Relaxed structures from a DFT study of these cases:
- the W-C pair (W on Cu's site and interstitial C) in Cu (Fm-3m); 108-site supercell
- W on Cu's site in Cu (Fm-3m); 108-site supercell
- interstitial C in Cu (Fm-3m); 108-site supercell

They can include metastable forms, forms that only their symmetry keeps from distorting, and reference structures, such as a clean host or a free molecule. Many lattices were held, and may come from another functional. Learned potentials proposed many of the starting structures, and made any amorphous part.

A supercell with W in place of Cu and interstitial C (1 C, 107 Cu and 1 W atoms), relaxed in r2SCAN:
109
Lattice="0 0 10.7158 10.7158 0 0 0 10.7158 0" pbc="T T T"
Cu 1.786 0 1.784
Cu 5.193 0 1.815
C 7.144 0 1.799
Cu 9.095 0 1.815
Cu 0.036 1.818 1.794
Cu 3.536 1.818 1.794
Cu 7.144 1.951 1.815
Cu 1.786 3.589 1.795
Cu 5.326 3.608 1.794
Cu 8.962 3.608 1.794
Cu 0.017 5.358 1.795
Cu 3.554 5.358 1.795
Cu 7.144 5.358 1.784
Cu 1.786 7.126 1.795
Cu 5.326 7.108 1.794
Cu 8.962 7.108 1.794
Cu 7.144 8.765 1.815
Cu 0.036 8.898 1.794
Cu 3.536 8.898 1.794
Cu 0.031 0 3.599
Cu 3.541 0 3.599
Cu 1.786 1.799 3.59
Cu 5.33 1.814 3.603
Cu 8.957 1.814 3.603
Cu 0.009 3.581 3.584
Cu 3.563 3.581 3.584
Cu 7.144 3.603 3.599
Cu 1.786 5.358 3.581
Cu 5.345 5.358 3.59
Cu 8.943 5.358 3.59
Cu 0.009 7.135 3.584
Cu 3.563 7.135 3.584
Cu 7.144 7.113 3.599
Cu 1.786 8.917 3.59
Cu 5.33 8.902 3.603
Cu 8.957 8.902 3.603
Cu 7.144 0 3.702
Cu 1.786 0 5.358
Cu 5.339 0 5.388
Cu 8.948 0 5.388
Cu 0.009 1.796 5.368
Cu 3.563 1.796 5.368
Cu 7.144 1.805 5.388
Cu 1.786 3.58 5.358
Cu 5.348 3.581 5.368
Cu 8.939 3.581 5.368
Cu 0.008 5.358 5.358
Cu 3.564 5.358 5.358
Cu 7.144 5.358 5.358
Cu 1.786 7.136 5.358
Cu 5.348 7.135 5.368
Cu 8.939 7.135 5.368
Cu 0.009 8.92 5.368
Cu 3.563 8.92 5.368
Cu 7.144 8.911 5.388
Cu 0.033 0 7.123
Cu 3.539 0 7.123
Cu 1.786 1.8 7.131
Cu 5.34 1.804 7.144
Cu 8.948 1.804 7.144
Cu 0.012 3.584 7.133
Cu 3.56 3.584 7.133
Cu 7.144 3.605 7.123
Cu 1.786 5.358 7.131
Cu 5.344 5.358 7.131
Cu 8.944 5.358 7.131
Cu 0.012 7.132 7.133
Cu 3.56 7.132 7.133
Cu 7.144 7.111 7.123
Cu 1.786 8.915 7.131
Cu 5.34 8.912 7.144
Cu 8.948 8.912 7.144
Cu 7.144 0 7.169
Cu 1.786 0 8.915
Cu 5.274 0 8.881
Cu 9.014 0 8.881
Cu 0.033 1.81 8.907
Cu 3.539 1.81 8.907
Cu 7.144 1.87 8.881
Cu 1.786 3.589 8.918
Cu 5.334 3.605 8.907
Cu 8.954 3.605 8.907
Cu 0.017 5.358 8.918
Cu 3.555 5.358 8.918
Cu 7.144 5.358 8.915
Cu 1.786 7.127 8.918
Cu 5.334 7.111 8.907
Cu 8.954 7.111 8.907
Cu 7.144 8.846 8.881
Cu 0.033 8.906 8.907
Cu 3.539 8.906 8.907
W 7.144 0 10.61
Cu 0.027 0 10.698
Cu 3.545 0 10.698
Cu 1.786 1.799 10.708
Cu 5.302 1.842 10.676
Cu 8.986 1.842 10.676
Cu 0.024 3.596 10.711
Cu 3.548 3.596 10.711
Cu 7.144 3.599 10.698
Cu 1.786 5.358 10.713
Cu 5.345 5.358 10.708
Cu 8.943 5.358 10.708
Cu 0.024 7.12 10.711
Cu 3.548 7.12 10.711
Cu 7.144 7.117 10.698
Cu 1.786 8.917 10.708
Cu 5.302 8.874 10.676
Cu 8.986 8.874 10.676

A supercell with W in place of Cu and interstitial C (1 C, 107 Cu and 1 W atoms), relaxed in r2SCAN:
109
Lattice="0 0 10.7158 10.7158 0 0 0 10.7158 0" pbc="T T T"
W 7.165 0 0.023
Cu 10.684 0 0.034
Cu 1.763 1.806 0.024
Cu 5.351 1.842 0.022
Cu 8.956 1.831 0.015
Cu 0.007 3.595 0.008
Cu 3.559 3.606 0.02
Cu 7.152 3.591 0.005
Cu 1.776 5.358 0.013
Cu 5.366 5.358 0.012
Cu 8.935 5.358 0.006
Cu 0.007 7.121 0.008
Cu 3.559 7.109 0.02
Cu 7.152 7.125 0.005
Cu 1.763 8.91 0.024
Cu 5.351 8.874 0.022
Cu 8.956 8.885 0.015
Cu 3.582 0 0.104
Cu 1.771 0 1.812
Cu 5.351 0 1.839
Cu 8.959 0 1.836
Cu 0.004 1.802 1.805
Cu 3.562 1.81 1.818
Cu 7.152 1.828 1.825
Cu 1.782 3.585 1.799
Cu 5.357 3.595 1.805
Cu 8.941 3.592 1.802
Cu 0.002 5.358 1.799
Cu 3.568 5.358 1.801
Cu 7.154 5.358 1.796
Cu 1.782 7.131 1.799
Cu 5.357 7.121 1.805
Cu 8.941 7.124 1.802
Cu 0.004 8.914 1.805
Cu 3.562 8.906 1.818
Cu 7.152 8.888 1.825
Cu 0.008 0 3.59
Cu 3.564 0 3.589
Cu 7.154 0 3.576
Cu 1.776 1.801 3.577
Cu 5.362 1.809 3.583
Cu 8.942 1.804 3.582
Cu 0.003 3.583 3.577
Cu 3.569 3.586 3.576
Cu 7.154 3.593 3.586
Cu 1.782 5.358 3.576
Cu 5.363 5.358 3.579
Cu 8.94 5.358 3.578
Cu 0.003 7.133 3.577
Cu 3.569 7.13 3.576
Cu 7.154 7.123 3.586
Cu 1.776 8.915 3.577
Cu 5.362 8.907 3.583
Cu 8.942 8.912 3.582
Cu 1.772 0 5.338
Cu 5.378 0 5.331
Cu 8.931 0 5.344
Cu 3.568 1.811 5.331
Cu 7.155 1.795 5.348
Cu 10.713 1.798 5.349
Cu 5.362 3.586 5.348
Cu 3.571 5.358 5.346
Cu 5.362 7.13 5.348
Cu 3.568 8.905 5.331
Cu 7.155 8.921 5.348
Cu 10.713 8.918 5.349
Cu 1.783 3.583 5.351
Cu 8.938 3.584 5.351
Cu 0.002 5.358 5.351
Cu 7.154 5.358 5.352
Cu 1.783 7.133 5.351
Cu 8.938 7.132 5.351
Cu 3.573 0 7.014
Cu 7.17 0 7.12
Cu 10.698 0 7.106
Cu 1.762 1.811 7.119
Cu 5.372 1.818 7.106
Cu 8.938 1.807 7.12
Cu 3.568 3.599 7.119
Cu 7.152 3.591 7.124
Cu 10.713 3.586 7.131
Cu 1.777 5.358 7.127
Cu 5.367 5.358 7.124
Cu 8.935 5.358 7.131
Cu 3.568 7.117 7.119
Cu 7.152 7.125 7.124
Cu 10.713 7.13 7.131
Cu 1.762 8.905 7.119
Cu 5.372 8.897 7.106
Cu 8.938 8.909 7.12
Cu 1.621 0 8.934
C 3.505 0 8.905
Cu 5.423 0 8.888
Cu 8.973 0 8.905
Cu 7.163 1.825 8.902
Cu 10.693 1.823 8.923
Cu 3.558 1.912 8.926
Cu 1.762 3.603 8.926
Cu 5.366 3.608 8.917
Cu 8.933 3.593 8.92
Cu 3.565 5.358 8.924
Cu 7.153 5.358 8.925
Cu 10.707 5.358 8.924
Cu 1.762 7.113 8.926
Cu 5.366 7.108 8.917
Cu 8.933 7.123 8.92
Cu 3.558 8.804 8.926
Cu 7.163 8.891 8.902
Cu 10.693 8.893 8.923
